Relaxed crystal structures

Rb2KZn2F7 (I4/mmm), relaxed in r2SCAN+rVV10:
{"group": "I4/mmm", "cell": {"a": 4.069, "c": 21.606}, "sites": [["Rb", "4e", 0, 0, 0.1844], ["K", "2a", 0, 0, 0], ["Zn", "4e", 0, 0, 0.4069], ["F", "2b", 0, 0, 0.5], ["F", "4e", 0, 0, 0.3138], ["F", "8g", 0, 0.5, 0.0911]]}

RbB2F7 (C2), relaxed in PBE0:
{"group": "C2", "cell": {"a": 10.104, "b": 5.464, "c": 7.618, "beta": 118.31}, "sites": [["Rb", "2a", 0, 0, 0], ["B", "4c", 0.4058, 0.0186, 0.2906], ["F", "2b", 0, 0.6322, 0.5], ["F", "4c", 0.5055, -0.0988, 0.2467], ["F", "4c", 0.3417, 0.2185, 0.1718], ["F", "4c", 0.3035, 0.8685, 0.3033]]}

RbNaBe2F6 (P1), relaxed in r2SCAN+rVV10:
{"group": "P1", "cell": {"a": 5.505, "b": 5.959, "c": 4.594, "alpha": 91.76, "beta": 108.61, "gamma": 104.4}, "sites": [["Rb", "1a", 0.5, 0.5, 0.5], ["Na", "1a", 0.2471, 0.8498, 0.8704], ["Be", "1a", 0.0455, 0.248, 0.8364], ["Be", "1a", 0.8997, -0.0384, 0.2622], ["F", "1a", 0.9478, 0.2009, 0.1215], ["F", "1a", 0.1461, 0.8718, 0.326], ["F", "1a", 0.3314, 0.2336, 0.9239], ["F", "1a", 0.6425, 0.7893, 0.0627], ["F", "1a", 0.0181, 0.4791, 0.7294], ["F", "1a", 0.869, 0.0264, 0.5866]]}

RbB2F7 (P2/c), relaxed in r2SCAN+rVV10:
{"group": "P2/n", "cell": {"a": 7.17, "b": 6.054, "c": 6.972, "beta": 90.32}, "sites": [["Rb", "2f", 0.75, -0.1043, 0.25], ["B", "4g", 0.4423, 0.3362, 0.2521], ["F", "2e", 0.25, 0.4519, 0.25], ["F", "4g", 0.5628, 0.4963, 0.3086], ["F", "4g", 0.4264, 0.1649, 0.3803], ["F", "4g", 0.4729, 0.2606, 0.0696]]}

RbB2F7 (P-421m), relaxed in r2SCAN+rVV10:
{"group": "P-42_1m", "cell": {"a": 7.861, "c": 4.36}, "sites": [["Rb", "2a", 0, 0, 0], ["B", "4e", 0.1263, 0.6263, 0.3582], ["F", "2c", 0, 0.5, 0.2015], ["F", "4e", 0.2033, 0.7033, 0.1129], ["F", "8f", 0.0273, 0.7347, 0.5244]]}
